Y6In2CN (P4/mmm)

This crystal was modelled from Y3GaN (Pm-3m; itself a constructed crystal) by making a 1 + 1 superlattice of N and C (001) planes (on the ordered crystal's own axes), then replacing Ga by In.

The geometry is from r2SCAN (VASP, 520 eV cutoff) under symmetry constraints. Single-point runs followed with the hybrid HSE06 (VASP). Values from PBEsol (Quantum ESPRESSO) and the machine-learned potential SevenNet-0 follow a separate relaxation.

Computing times, on virtual CPUs of a shared Intel Xeon server
Method | k-points | One run
r2SCAN (VASP) | 6×6×3 | not given
PBEsol (Quantum ESPRESSO) | 6×6×3 | 1.8 min on 8 CPUs
LAK (VASP) | 6×6×3 | not given
OFR2 (VASP) | 6×6×3 | not given
HSE06 (VASP) | 6×6×4 | not given
SevenNet-0 | n/a | under 1 s on 1 CPU
One run is the wall time to compute the 10-atom cell from scratch, at fixed geometry with those k-points, plus any analysis of its bands, orbitals and charges, which differs between methods. HSE06 (VASP) takes its exact exchange from every second k-point along each axis.

The formation energy's elemental references include diamond-cubic C. HSE06 tends to make a metal's bands too wide and its moments too large, so a GGA is often nearer to measurement. The density of states is a broadened average over interpolated bands, and can be 20% or more from the value at the Fermi level itself.

The crystal is tetragonal, P4/mmm (No. 123), with a = 4.864 Å, c = 9.729 Å. Its sites are C 1c (1/2, 1/2, 0); N 1d (1/2, 1/2, 1/2); In 2g (0, 0, 0.253); Y 2f (0, 1/2, 0), 2e (0, 1/2, 1/2), 2h (1/2, 1/2, 0.251).

Method | Formation energy (eV/atom) | Volume per atom (Å³) | Bulk modulus (GPa) | Density of states at E_F (states/eV per atom)
r2SCAN | −0.988 | 23.02 | n/a | 0.33
HSE06 | n/a | n/a | n/a | 0.26
PBEsol | −0.872 | 22.32 | n/a | 0.33
SevenNet-0 | −0.806 | 23.39 | 73 | n/a

It has no band gap in r2SCAN, and the states at the Fermi level are mainly Y d. It has none in HSE06 either.

At 0 K, SevenNet-0 finds it unstable, with imaginary vibration in a supercell of 40 atoms (down to 53i cm⁻¹).